Relaxed structures: P4mm BaTiO3(110) on P42/mnm MnF2(110)

3 cells of BaTiO3(110) on 3 of MnF2(110), with [1-11] along [1-10]; the film is strained by +0.6% and −1.5% in the plane and +1.1% along its normal. The learned potential PET-MAD placed the film on the substrate, for up to three pairs of terminations. DFT then relaxed up to 6 Å on each side of the interface, with the rest of the substrate held and the rest of the film rigid, and the same atoms of each slab alone.

The interface (21 Ba, 72 F, 36 Mn, 63 O and 21 Ti atoms), relaxed in r2SCAN+rVV10:
213
Lattice="0 6.8383 0 -9.869 0 0 0 0 53.76" pbc="T T F"
F -6.579 0 6.844
F -3.29 0 6.844
F 0 0 6.844
Mn -8.224 0 8.185
Mn -4.935 0 8.185
Mn -1.645 0 8.185
F -8.224 2.078 8.185
F -4.935 2.078 8.185
F -1.645 2.078 8.185
Mn -6.579 3.419 8.185
Mn -3.29 3.419 8.185
Mn 0 3.419 8.185
F -8.224 4.76 8.185
F -4.935 4.76 8.185
F -1.645 4.76 8.185
F -6.579 0 9.525
F -3.29 0 9.525
F 0 0 9.525
F -6.579 3.419 10.263
F -3.29 3.419 10.263
F 0 3.419 10.263
Mn -6.579 0 11.604
Mn -3.29 0 11.604
Mn 0 0 11.604
F -8.224 1.341 11.604
F -4.935 1.341 11.604
F -1.645 1.341 11.604
Mn -8.224 3.419 11.604
Mn -4.935 3.419 11.604
Mn -1.645 3.419 11.604
F -8.224 5.498 11.604
F -4.935 5.498 11.604
F -1.645 5.498 11.604
F -6.579 3.419 12.944
F -3.29 3.419 12.944
F 0 3.419 12.944
F -6.579 0 13.682
F -3.29 0 13.682
F 0 0 13.682
Mn -8.224 0 15.023
Mn -4.935 0 15.023
Mn -1.645 0 15.023
F -8.224 2.078 15.023
F -4.935 2.078 15.023
F -1.645 2.078 15.023
Mn -6.579 3.419 15.023
Mn -3.29 3.419 15.023
Mn 0 3.419 15.023
F -8.224 4.76 15.023
F -4.935 4.76 15.023
F -1.645 4.76 15.023
F -6.579 0 16.364
F -3.29 0 16.364
F 0 0 16.364
F -6.579 3.419 17.101
F -3.29 3.419 17.101
F 0 3.419 17.101
Mn -6.579 0 18.442
Mn -3.29 0 18.442
Mn 0 0 18.442
F -8.224 1.341 18.442
F -4.935 1.341 18.442
F -1.645 1.341 18.442
Mn -8.224 3.419 18.442
Mn -4.935 3.419 18.442
Mn -1.645 3.419 18.442
F -8.224 5.498 18.442
F -4.935 5.498 18.442
F -1.645 5.498 18.442
F -6.579 3.419 19.783
F -3.29 3.419 19.783
F 0 3.419 19.783
F -6.579 0 20.52
F -3.29 0 20.52
F 0 0 20.52
F -4.982 2.023 21.826
F -8.232 4.715 21.819
F -4.875 4.691 21.828
Mn -8.255 6.821 21.833
Mn -4.89 6.78 21.831
F -1.563 2.031 21.904
F -8.232 2.062 21.906
Mn -3.289 3.291 21.851
Mn -9.854 3.412 21.905
Mn -6.57 3.415 21.866
F -1.676 4.688 21.904
Mn -1.648 6.775 21.906
F -6.566 6.542 23.019
F -3.269 0.174 23.234
F -0.016 6.586 23.203
F -3.312 3.225 23.925
F -6.577 3.328 23.978
F -9.792 3.389 24.124
F -8.166 1.001 24.755
F -4.834 5.377 24.893
Mn -6.524 6.56 24.997
F -5.19 1.28 25.064
F -1.8 5.494 25.067
Mn -1.701 3.415 25.218
Mn -4.962 3.339 25.317
F -7.995 5.165 25.327
Mn -9.795 6.533 25.301
Mn -3.318 0.138 25.352
Mn -8.116 3.025 25.352
F -1.366 1.335 25.516
F -3.296 2.803 26.503
O -7.59 2.224 27.086
F -5.874 4.283 27.103
F -0.993 4.166 27.166
O -9.368 6.557 27.233
O -4.065 6.758 27.182
Ba -0.237 2.025 28.438
Ba -6.89 6.609 28.362
Ti -6.96 3.144 28.531
Ba -3.545 4.428 28.511
O -5.149 2.072 28.609
O -8.393 4.331 28.604
Ti -0.265 5.589 28.561
O -1.813 6.604 28.632
Ti -3.72 0.9 28.657
O -2.637 2.108 29.823
O -7.629 2.019 29.881
O -5.952 4.398 29.924
O -1.052 4.296 29.953
O -9.244 6.602 29.951
O -4.362 6.641 29.958
O -0.181 2.015 31.32
Ti -1.987 3.215 31.28
Ba -8.525 4.316 31.332
O -3.495 4.324 31.321
Ti -5.333 5.441 31.341
O -6.789 6.607 31.337
Ti -8.573 0.892 31.361
Ba -5.228 2.065 31.365
Ba -1.927 6.621 31.365
O -2.68 2.062 32.702
O -5.982 4.343 32.737
O -9.25 6.625 32.738
O -7.618 2.063 32.761
O -1.034 4.347 32.773
O -4.334 6.623 32.783
Ti -3.677 0.884 34.167
O -5.112 2.047 34.168
Ba -0.299 2.046 34.167
Ti -6.966 3.163 34.167
O -8.401 4.326 34.168
Ba -3.589 4.325 34.167
Ti -0.387 5.443 34.167
Ba -6.878 6.605 34.167
O -1.822 6.606 34.168
O -7.603 2.074 35.567
O -2.669 2.075 35.612
O -5.959 4.354 35.612
O -1.024 4.354 35.567
O -9.248 6.634 35.612
O -4.314 6.633 35.567
Ti -8.611 0.884 37.008
Ba -5.233 2.046 37.008
O -0.177 2.047 37.009
Ti -2.032 3.163 37.008
Ba -8.523 4.325 37.008
O -3.467 4.326 37.009
Ti -5.322 5.443 37.008
O -6.756 6.606 37.009
Ba -1.944 6.605 37.008
O -2.669 2.074 38.408
O -5.958 4.354 38.408
O -9.248 6.633 38.408
O -7.603 2.075 38.453
O -1.024 4.354 38.453
O -4.314 6.634 38.453
Ti -3.677 0.884 39.849
O -5.112 2.047 39.85
Ba -0.299 2.046 39.849
Ti -6.966 3.163 39.849
O -8.401 4.326 39.85
Ba -3.589 4.325 39.849
Ti -0.387 5.443 39.849
Ba -6.878 6.605 39.849
O -1.822 6.606 39.85
O -7.603 2.074 41.249
O -1.024 4.354 41.249
O -4.314 6.633 41.249
O -2.669 2.075 41.294
O -5.959 4.354 41.294
O -9.248 6.634 41.294
Ti -8.607 0.875 42.709
O -0.192 2.042 42.705
Ba -5.218 2.057 42.654
Ti -2.027 3.154 42.709
Ba -8.508 4.336 42.654
O -3.481 4.322 42.705
Ti -5.317 5.434 42.709
O -6.771 6.601 42.705
Ba -1.929 6.615 42.654
O -7.601 2.094 44.018
O -1.021 4.374 44.018
O -4.311 6.653 44.018
O -2.608 2.146 44.173
O -5.898 4.426 44.173
O -9.187 6.705 44.173
Ti -3.707 0.761 45.431
Ti -6.996 3.04 45.431
Ti -0.417 5.32 45.431
O -5.075 2.144 45.519
O -8.365 4.424 45.519
O -1.786 6.703 45.519
Ba -0.249 2.05 45.66
Ba -3.538 4.329 45.66
Ba -6.828 6.608 45.66
O -7.636 2.023 46.692
O -1.057 4.303 46.692
O -4.346 6.582 46.692

The strained slab of P4mm BaTiO3(110) alone (21 Ba, 63 O and 21 Ti atoms), relaxed in r2SCAN+rVV10:
105
Lattice="0 6.8383 0 -9.869 0 0 0 0 33.6" pbc="T T F"
O -7.477 1.814 7.128
O -0.897 4.095 7.127
O -4.186 6.373 7.127
Ba -0.073 1.848 8.165
Ba -3.362 4.127 8.166
Ba -6.652 6.406 8.165
O -4.916 1.941 8.302
O -8.206 4.22 8.302
O -1.627 6.5 8.302
Ti -3.524 0.549 8.374
Ti -6.813 2.828 8.374
Ti -0.234 5.108 8.375
O -2.441 1.948 9.632
O -5.73 4.228 9.632
O -9.02 6.507 9.632
O -7.426 1.894 9.795
O -0.848 4.174 9.795
O -4.137 6.453 9.795
Ti -8.433 0.668 11.104
O -0.021 1.844 11.102
Ba -5.042 1.852 11.144
Ti -1.854 2.948 11.104
Ba -8.331 4.131 11.145
O -3.311 4.123 11.102
Ti -5.143 5.227 11.104
O -6.601 6.403 11.102
Ba -1.752 6.411 11.144
O -2.513 1.858 12.493
O -5.802 4.137 12.493
O -9.092 6.417 12.493
O -7.441 1.864 12.577
O -0.861 4.143 12.577
O -4.151 6.423 12.577
Ti -3.506 0.677 13.958
O -4.941 1.84 13.959
Ba -0.128 1.839 13.958
Ti -6.796 2.956 13.958
O -8.23 4.119 13.959
Ba -3.418 4.118 13.958
Ti -0.216 5.236 13.958
Ba -6.708 6.398 13.958
O -1.651 6.399 13.959
O -7.433 1.867 15.358
O -2.498 1.868 15.403
O -5.788 4.147 15.403
O -0.853 4.147 15.358
O -9.078 6.427 15.403
O -4.143 6.426 15.358
Ti -8.441 0.677 16.799
Ba -5.063 1.839 16.799
O -0.006 1.84 16.8
Ti -1.861 2.956 16.799
Ba -8.352 4.118 16.799
O -3.296 4.119 16.8
Ti -5.151 5.236 16.799
O -6.586 6.399 16.8
Ba -1.773 6.398 16.799
O -7.433 1.868 18.244
O -2.498 1.867 18.199
O -5.788 4.147 18.199
O -0.853 4.147 18.244
O -9.078 6.426 18.199
O -4.143 6.427 18.244
Ti -3.506 0.677 19.64
O -4.941 1.84 19.641
Ba -0.128 1.839 19.64
Ti -6.796 2.956 19.64
O -8.23 4.119 19.641
Ba -3.418 4.118 19.64
Ti -0.216 5.236 19.64
Ba -6.708 6.398 19.64
O -1.651 6.399 19.641
O -7.433 1.867 21.04
O -0.853 4.147 21.04
O -4.143 6.426 21.04
O -2.498 1.868 21.085
O -5.788 4.147 21.085
O -9.078 6.427 21.085
Ba -5.048 1.85 22.445
Ba -8.337 4.129 22.445
Ba -1.758 6.408 22.445
Ti -8.436 0.667 22.5
O -0.021 1.835 22.496
Ti -1.857 2.947 22.5
O -3.311 4.115 22.496
Ti -5.146 5.226 22.5
O -6.6 6.394 22.496
O -7.43 1.887 23.809
O -0.85 4.166 23.809
O -4.14 6.446 23.809
O -2.437 1.939 23.965
O -5.727 4.218 23.965
O -9.017 6.498 23.965
Ti -3.536 0.554 25.223
Ti -6.825 2.833 25.223
Ti -0.246 5.113 25.223
O -4.905 1.937 25.31
O -8.194 4.217 25.31
O -1.615 6.496 25.31
Ba -0.078 1.842 25.451
Ba -3.368 4.122 25.451
Ba -6.657 6.401 25.451
O -7.465 1.816 26.483
O -0.886 4.096 26.483
O -4.176 6.375 26.483
